Relaxed structures: W(110) on TaN(10−10) (tungsten carbide structure)

The metal film is strained to fit the substrate, and the learned potential PET-MAD placed it. DFT then relaxed the substrate's upper half and the film's two nearest planes, with the rest of the film rigid.

The substrate's slab alone (40 N and 40 Ta atoms), relaxed in r2SCAN+rVV10:
80
Lattice="-5.8596 -5.76 0 5.8596 -8.6401 0 0 0 28.3139" pbc="T T F"
N -0.025 -11.538 5.5
N 2.905 -11.538 5.5
N -2.955 -8.658 5.5
N -0.025 -8.658 5.5
N 2.905 -8.658 5.5
N 5.835 -8.658 5.5
N -2.955 -5.778 5.5
N -0.025 -5.778 5.5
N 2.905 -5.778 5.5
N -0.025 -2.898 5.5
Ta 1.441 -12.977 5.958
Ta -1.488 -10.097 5.958
Ta 1.441 -10.097 5.958
Ta 4.371 -10.097 5.958
Ta -4.418 -7.217 5.958
Ta -1.488 -7.217 5.958
Ta 1.441 -7.217 5.958
Ta 4.371 -7.217 5.958
Ta -1.488 -4.337 5.958
Ta 1.441 -4.337 5.958
Ta 0 -11.521 8.303
Ta -2.93 -8.641 8.303
Ta 0 -8.641 8.303
Ta 2.93 -8.641 8.303
Ta -2.93 -5.761 8.303
Ta 0 -5.761 8.303
Ta 2.93 -5.761 8.303
Ta -2.93 -2.881 8.303
Ta 0 -2.881 8.303
Ta 0 -0.001 8.303
N -1.465 -10.08 9.175
N 1.465 -10.08 9.175
N -4.395 -7.2 9.175
N -1.465 -7.2 9.175
N 1.465 -7.2 9.175
N 4.395 -7.2 9.175
N -4.395 -4.32 9.175
N -1.465 -4.32 9.175
N 1.465 -4.32 9.175
N -1.465 -1.44 9.175
Ta -1.465 -11.52 10.866
Ta 1.465 -11.52 10.866
Ta -1.465 -8.64 10.866
Ta 1.465 -8.64 10.866
Ta 4.395 -8.64 10.866
Ta -4.395 -5.76 10.866
Ta -1.465 -5.76 10.866
Ta 1.465 -5.76 10.866
Ta -1.465 -2.88 10.866
Ta 1.465 -2.88 10.866
N 0 -12.96 11.704
N 0 -10.08 11.704
N 2.93 -10.08 11.704
N -2.929 -7.2 11.704
N 0 -7.2 11.704
N 2.93 -7.2 11.704
N -2.929 -4.32 11.704
N 0 -4.32 11.704
N 2.93 -4.32 11.704
N 0 -1.44 11.704
Ta 0 -11.521 13.458
Ta -2.929 -8.641 13.458
Ta 0 -8.641 13.458
Ta 2.93 -8.641 13.458
Ta -2.929 -5.761 13.458
Ta 0 -5.761 13.458
Ta 2.93 -5.761 13.458
Ta -2.929 -2.881 13.458
Ta 0 -2.881 13.458
Ta 0 -0.001 13.458
N -1.465 -10.081 14.061
N 1.465 -10.081 14.061
N -4.395 -7.201 14.061
N -1.465 -7.201 14.061
N 1.465 -7.201 14.061
N 4.395 -7.201 14.061
N -4.395 -4.321 14.061
N -1.465 -4.321 14.061
N 1.465 -4.321 14.061
N -1.465 -1.44 14.061

The strained film alone (48 W atoms), relaxed in r2SCAN+rVV10:
48
Lattice="-5.8596 -5.76 0 5.8596 -8.6401 0 0 0 28.3139" pbc="T T F"
W 0.037 -11.133 16.403
W -2.404 -9.934 16.403
W 1.991 -9.213 16.403
W -0.451 -8.013 16.403
W 3.944 -7.293 16.403
W -2.892 -6.813 16.403
W 1.502 -6.094 16.403
W -5.334 -5.613 16.403
W -0.939 -4.894 16.403
W -3.381 -3.693 16.403
W 1.014 -2.973 16.403
W -1.427 -1.773 16.403
W 0.284 -12.689 18.571
W 2.237 -10.769 18.571
W -0.204 -9.569 18.571
W 4.19 -8.849 18.571
W -2.646 -8.369 18.571
W 1.749 -7.649 18.571
W -0.693 -6.449 18.571
W 3.702 -5.729 18.571
W -3.134 -5.249 18.571
W 1.26 -4.529 18.571
W -1.181 -3.329 18.571
W 0.772 -1.409 18.571
W 0.039 -11.129 20.807
W -2.403 -9.929 20.807
W 1.992 -9.209 20.807
W -0.45 -8.009 20.807
W 3.945 -7.289 20.807
W -2.891 -6.809 20.807
W 1.504 -6.089 20.807
W -5.333 -5.609 20.807
W -0.938 -4.889 20.807
W -3.379 -3.689 20.807
W 1.015 -2.969 20.807
W -1.426 -1.769 20.807
W 0.283 -12.689 23.043
W 2.236 -10.769 23.043
W -0.206 -9.569 23.043
W 4.189 -8.849 23.043
W -2.647 -8.369 23.043
W 1.748 -7.649 23.043
W -0.694 -6.449 23.043
W 3.701 -5.729 23.043
W -3.135 -5.249 23.043
W 1.259 -4.529 23.043
W -1.182 -3.329 23.043
W 0.771 -1.409 23.043
